Computed properties of Ga2SnGeSe2 (R3m)

Ga2SnGeSe2 was built from GaGeSe (R-3m; itself a constructed crystal) by replacing 50% of the Ge by Sn in an ordered pattern.

Structure relaxed by rVV10 in our DFT code. Also run on that structure: the hybrid LC-ωPBE (our DFT code). Relaxed separately: SCAN+rVV10 (VASP) and r2SCAN+rVV10 (our DFT code).

Computing times, on virtual CPUs of a shared AMD EPYC server
Method | k-points | One run
rVV10 (our DFT code) | 12×12×4 | 2.4 min on 1 CPU
SCAN+rVV10 (VASP) | 12×12×4 | not given
r2SCAN+rVV10 (our DFT code) | 12×12×4 | 2 min on 1 CPU
HSE06 (our DFT code) | 7×7×2 | 2.8 min on 2 CPUs
LC-ωPBE (our DFT code) | 7×7×2 | 4.3 min on 2 CPUs
One run is the wall time to compute the 6-atom cell from scratch, at fixed geometry with those k-points, plus any analysis of its bands, orbitals and charges, which differs between methods.

SCAN+rVV10 is the meta-GGA SCAN with nonlocal correlation for dispersion forces. SCAN+rVV10 typically makes a semiconductor's gap 0.8 eV too narrow. LC-ωPBE is a long-range-corrected hybrid that was made for molecules, and leaves out a solid's screening. LC-ωPBE typically makes a semiconductor's gap 4.5 eV too wide. The geometry comes from the rVV10 functional, which tends to make lattice constants too large, by up to about 3%.

{"space_group": "R3m (No. 160, hexagonal axes)", "abc_angstrom": [4.1, 4.1, 34.184], "angles": [90, 90, 120], "sites": [["Ga", "3a", 0, 0, 0.2583], ["Ga", "3a", 0, 0, 0.7436], ["Sn", "3a", 0, 0, 0.18], ["Ge", "3a", 0, 0, 0.8159], ["Se", "3a", 0, 0, 0.3796], ["Se", "3a", 0, 0, 0.6226]]}

Property | rVV10 | SCAN+rVV10 | r2SCAN+rVV10 | LC-ωPBE
Band gap (eV) | 0.00 | 0.00 | 0.00 | 3.39
Formation energy (eV/atom) | −0.289 | −0.302 | −0.357 | n/a
Volume per atom (Å³) | 27.65 | 26.21 | 26.13 | n/a
Bulk modulus (GPa) | 33 | n/a | 35 | n/a
Shear modulus (GPa) | 16 | n/a | 20 | n/a
Highest TO phonon at Γ (cm⁻¹) | 258 | n/a | 288 | n/a

It has no band gap in rVV10.

At 0 K, rVV10 finds no imaginary vibration at the zone centre.